Relaxed surfaces of CaCu2O4 (Ibam)

Miller indices refer to the conventional cell with roughly a = 6.2 Å, b = 5.2 Å, c = 10.4 Å. A slab's termination, or an adsorbate's site, needn't be the most stable one. Unless it was free, the lattice is the bulk crystal's, which may come from another functional.

A (101) slab (4 Ca, 8 Cu and 16 O atoms), relaxed in r2SCAN with the first 14 atoms held:
28
Lattice="5.2525 0 0 2.6262 6.1517 0 0 0 24.5041" pbc="T T F"
O 1.599 1.787 10.184
O 4.226 1.912 10.399
Cu 2.922 0.721 10.816
Ca 2.626 3.854 10.915
Cu 5.549 0.836 11.014
O 4.226 5.796 11.431
O 6.852 5.921 11.646
O 6.279 3.343 12.858
O 3.653 3.468 13.073
Cu 4.956 2.277 13.49
Ca 5.252 5.41 13.589
Cu 2.33 2.392 13.688
O 1.027 1.2 14.105
O 3.653 1.325 14.32
O 1.176 0.318 7.586
O 3.861 0.409 7.804
Cu 2.515 5.332 8.098
Cu 5.139 5.427 8.213
Ca 5.275 2.246 8.36
O 3.846 4.185 8.57
O 6.447 4.271 8.762
O 6.684 4.993 15.742
O 4.033 5.079 15.934
Ca 5.23 0.867 16.144
Cu 2.739 3.837 16.292
Cu 5.364 3.933 16.406
O 1.391 2.703 16.701
O 4.077 2.795 16.918

A (110) slab (6 Ca, 12 Cu and 24 O atoms), relaxed in r2SCAN:
42
Lattice="6.6888 0 0 -1.7641 6.452 0 0 0 26.7573" pbc="T T F"
O 5.522 0.445 7.622
O -1.027 5.443 7.622
Cu 3.921 5.137 8.045
Cu 0.483 0.633 8.335
O 4.308 3.629 9.057
O 2.364 5.112 9.057
O 2.019 0.602 9.341
O 0.048 2.106 9.341
Ca 4.321 1.264 9.486
Ca 0.079 4.501 9.486
Cu 3.629 4.754 10.33
Cu 1.479 1.937 10.443
O 5.176 4.729 11.316
O 3.197 6.24 11.316
O 3.014 1.904 11.437
O 1.042 3.409 11.437
Cu 4.809 6.3 12.14
Cu 2.512 3.291 12.486
O 6.119 1.303 13.12
O -0.357 6.246 13.12
Ca 3.773 0.567 13.379
Ca -0.448 3.788 13.379
O 3.895 3.052 13.638
O 1.917 4.562 13.638
Cu 0.813 1.065 14.271
Cu 3.44 4.507 14.618
O 2.283 0.946 15.32
O 0.31 2.451 15.32
O 5.052 4.567 15.441
O 3.073 6.078 15.441
Cu 1.846 2.418 16.314
Cu 4.621 6.053 16.428
Ca 5.693 3.092 17.272
Ca 1.481 6.307 17.272
O 3.276 2.249 17.416
O 1.305 3.754 17.416
O 5.706 0.727 17.7
O -0.804 5.695 17.7
Cu 2.841 3.723 18.423
Cu 4.328 5.67 18.713
O 4.492 3.91 19.135
O 2.587 5.364 19.135

A (011) slab (6 Ca, 12 Cu and 24 O atoms), relaxed in r2SCAN:
42
Lattice="6.1881 0 0 -3.0941 5.9302 0 0 0 28.6168" pbc="T T F"
O 2.141 5.303 7.707
Cu 0.336 0.595 8.075
O -1.501 5.209 8.1
O 5.075 1.646 8.654
Ca 3.237 3.299 8.715
O 1.619 1.518 9.08
Cu 1.481 5.925 9.278
Cu -1.311 5.761 9.812
O 1.425 4.246 9.994
O -1.568 4.063 10.466
Ca 0.037 2.281 10.832
O 4.422 0.599 11.01
O 1.484 0.382 11.542
Cu 1.623 4.864 11.684
Cu -1.624 4.615 12.19
O 1.704 3.177 12.353
O -1.408 2.925 12.83
Ca 3.094 1.204 13.144
O 1.657 5.423 13.413
O -1.443 5.164 13.908
Cu 1.447 3.737 14.057
Cu -1.447 3.471 14.56
O 1.443 2.044 14.709
O 4.531 1.785 15.204
Ca 0 0.074 15.473
O 1.408 4.283 15.787
O -1.704 4.031 16.264
Cu 1.624 2.593 16.426
Cu 4.565 2.344 16.933
O 1.61 0.896 17.075
O 4.86 0.679 17.607
Ca -0.037 4.928 17.784
O 1.568 3.145 18.151
O -1.425 2.962 18.623
Cu 1.311 1.447 18.805
Cu 4.707 1.283 19.338
O -1.619 5.69 19.537
Ca 2.951 3.91 19.902
O 1.113 5.563 19.963
Cu 2.758 0.683 20.542
O 1.501 1.999 20.517
O 4.047 1.905 20.909
